Relaxed crystal structures

HfNb2C2 (C2/c), relaxed in r2SCAN:
{"group": "C2/c", "cell": {"a": 5.577, "b": 9.428, "c": 5.559, "beta": 110.87}, "sites": [["Hf", "4e", 0, 0.0819, 0.25], ["Nb", "4e", 0, 0.4318, 0.25], ["Nb", "4e", 0, 0.7528, 0.25], ["C", "8f", 0.2542, 0.0829, -0.0015]]}

ZrTa2C2 (C2/c), relaxed in r2SCAN:
{"group": "C2/c", "cell": {"a": 5.602, "b": 9.396, "c": 5.591, "beta": 111.56}, "sites": [["Zr", "4e", 0, 0.085, 0.25], ["Ta", "4e", 0, 0.4324, 0.25], ["Ta", "4e", 0, 0.7544, 0.25], ["C", "8f", 0.2591, 0.0844, -0.0015]]}

ZrNb2C2 (C2/c), relaxed in r2SCAN:
{"group": "C2/c", "cell": {"a": 5.62, "b": 9.46, "c": 5.603, "beta": 111.23}, "sites": [["Zr", "4e", 0, 0.0834, 0.25], ["Nb", "4e", 0, 0.4337, 0.25], ["Nb", "4e", 0, 0.7537, 0.25], ["C", "8f", 0.2577, 0.0841, -0.0021]]}

ThNb2C2 (C2/c), relaxed in r2SCAN:
{"group": "C2/c", "cell": {"a": 6, "b": 9.818, "c": 5.825, "beta": 112.76}, "sites": [["Th", "4e", 0, 0.1033, 0.25], ["Nb", "4e", 0, 0.4472, 0.25], ["Nb", "4e", 0, 0.7567, 0.25], ["C", "8f", 0.2714, 0.0891, -0.011]]}

ZrNb2C2 (C2/c), relaxed in PBEsol:
{"group": "C2/c", "cell": {"a": 5.567, "b": 9.396, "c": 5.548, "beta": 110.94}, "sites": [["Zr", "4e", 0, 0.0835, 0.25], ["Nb", "4e", 0, 0.4332, 0.25], ["Nb", "4e", 0, 0.7533, 0.25], ["C", "8f", 0.2575, 0.0844, -0.0027]]}
